Relaxed surfaces of Cu3Zr2W7 (P4/mmm)

Miller indices refer to the conventional cell with roughly a = 3.2 Å, c = 18.8 Å. A slab's termination, or an adsorbate's site, needn't be the most stable one. Unless it was free, the lattice is the bulk crystal's, which may come from another functional.

A (001) slab (3 Cu, 7 W and 2 Zr atoms), relaxed in r2SCAN with the first 6 atoms held:
12
Lattice="3.1795 0 0 0 3.1795 0 0 0 32.7306" pbc="T T F"
W 1.59 1.59 12.263
W 0 0 13.789
W 1.59 1.59 15.401
W 0 0 16.968
W 1.59 1.59 18.535
W 0 0 20.146
Cu 0 0 7.756
Cu 1.59 1.59 8.741
Zr 0 0 10.436
W 1.59 1.59 21.669
Zr 0 0 23.533
Cu 1.59 1.59 25.196

A (001) slab (3 Cu, 7 W and 2 Zr atoms), relaxed in r2SCAN with the first 5 atoms held:
12
Lattice="3.1795 0 0 0 3.1795 0 0 0 32.2072" pbc="T T F"
W 1.59 1.59 13.468
W 0 0 14.994
W 1.59 1.59 16.605
W 0 0 18.172
W 1.59 1.59 19.739
Cu 1.59 1.59 7.555
Cu 0 0 8.662
Cu 1.59 1.59 9.922
Zr 0 0 11.639
W 0 0 21.357
W 1.59 1.59 22.899
Zr 0 0 24.658
